Relaxed crystal structures

Na2Ga3 (I4/mmm), relaxed in r2SCAN+rVV10:
{"group": "I4/mmm", "cell": {"a": 5.922, "c": 12.954}, "sites": [["Na", "4d", 0, 0.5, 0.25], ["Na", "4e", 0, 0, 0.3862], ["Ga", "8i", 0.2974, 0, 0], ["Ga", "4e", 0, 0, 0.1558]]}

Na2P3 (Fmmm), relaxed in r2SCAN+rVV10:
{"group": "Fmmm", "cell": {"a": 7.644, "b": 13.135, "c": 8.567}, "sites": [["Na", "8i", 0, 0, 0.2576], ["Na", "8f", 0.25, 0.25, 0.25], ["P", "8h", 0, 0.1651, 0], ["P", "16o", 0.2448, 0.0823, 0]]}

KNaP3 (Fmmm), relaxed in r2SCAN+rVV10:
{"group": "Fmmm", "cell": {"a": 8.91, "b": 12.135, "c": 8.876}, "sites": [["K", "8i", 0, 0, 0.2855], ["Na", "8f", 0.25, 0.25, 0.25], ["P", "8h", 0, 0.1816, 0], ["P", "16o", 0.2071, 0.0886, 0]]}

Na2P3 (C2/m), relaxed in r2SCAN+rVV10:
{"group": "C2/m", "cell": {"a": 7.648, "b": 8.617, "c": 7.609, "beta": 120.14}, "sites": [["Na", "4g", 0, 0.2445, 0], ["Na", "4h", 0, 0.2501, 0.5], ["P", "4i", 0.1745, 0, 0.8092], ["P", "4i", 0.311, 0, 0.136], ["P", "4i", 0.3636, 0, 0.6727]]}

KNa3P6 (Fmm2), relaxed in r2SCAN+rVV10:
{"group": "Fmm2", "cell": {"a": 8.286, "b": 12.721, "c": 8.776}, "sites": [["K", "4a", 0, 0, 0.281], ["Na", "4a", 0, 0, 0.7415], ["Na", "8b", 0.25, 0.25, 0.2536], ["P", "8c", 0, 0.172, 0.0015], ["P", "16e", 0.2241, 0.0848, 0.0053]]}

K3NaP6 (F222), relaxed in r2SCAN+rVV10:
{"group": "F222", "cell": {"a": 8.603, "b": 13.331, "c": 9.152}, "sites": [["K", "8g", 0, 0, 0.2764], ["Na", "4c", 0.25, 0.25, 0.25], ["K", "4d", 0.25, 0.25, 0.75], ["P", "8f", 0, 0.164, 0], ["P", "16k", 0.2154, 0.0807, 0.0049]]}
